Relaxed structures: Fe3Ni2

In Fe3Ni2, every Ni atom was replaced by Rh or Au. Each began in the structure of Fe3Ni2, and the atoms and the lattice relaxed within its symmetry.

Fe3Ni2 (P4/mmm), spin-polarized, relaxed in HSE06 (doubtful):
{"group": "P4/mmm", "cell": {"a": 2.692, "c": 16.674}, "sites": [["Fe", "1a", 0, 0, 0], ["Fe", "1d", 0.5, 0.5, 0.5], ["Fe", "2g", 0, 0, 0.199], ["Fe", "2g", 0, 0, 0.3963], ["Ni", "2h", 0.5, 0.5, 0.1001], ["Ni", "2h", 0.5, 0.5, 0.2984]]}

Fe3Rh2 (P4/mmm), spin-polarized, relaxed in HSE06:
{"group": "P4/mmm", "cell": {"a": 2.976, "c": 15.037}, "sites": [["Fe", "1a", 0, 0, 0], ["Fe", "1d", 0.5, 0.5, 0.5], ["Fe", "2g", 0, 0, 0.2041], ["Fe", "2g", 0, 0, 0.4061], ["Rh", "2h", 0.5, 0.5, 0.1007], ["Rh", "2h", 0.5, 0.5, 0.3018]]}

Fe3Au2 (P4/mmm), spin-polarized, unstable to distortion according to a learned potential, relaxed in HSE06:
{"group": "P4/mmm", "cell": {"a": 2.912, "c": 17.847}, "sites": [["Au", "2h", 0.5, 0.5, 0.1058], ["Au", "2h", 0.5, 0.5, 0.3197], ["Fe", "1a", 0, 0, 0], ["Fe", "1d", 0.5, 0.5, 0.5], ["Fe", "2g", 0, 0, 0.2124], ["Fe", "2g", 0, 0, 0.4203]]}

Fe3Au2 (P4/mmm), held on the lattice of Fe3Ni2, spin-polarized, relaxed in PBEsol:
{"group": "P4/mmm", "cell": {"a": 2.443, "c": 18.106}, "sites": [["Au", "2h", 0.5, 0.5, 0.1044], ["Au", "2h", 0.5, 0.5, 0.3131], ["Fe", "1a", 0, 0, 0], ["Fe", "1d", 0.5, 0.5, 0.5], ["Fe", "2g", 0, 0, 0.2089], ["Fe", "2g", 0, 0, 0.418]]}

Fe3Au2 (P4/mmm), held on the lattice of Fe3Ni2, spin-polarized, relaxed in HSE06 (doubtful):
{"group": "P4/mmm", "cell": {"a": 2.621, "c": 17.271}, "sites": [["Au", "2h", 0.5, 0.5, 0.1052], ["Au", "2h", 0.5, 0.5, 0.3151], ["Fe", "1a", 0, 0, 0], ["Fe", "1d", 0.5, 0.5, 0.5], ["Fe", "2g", 0, 0, 0.2097], ["Fe", "2g", 0, 0, 0.418]]}
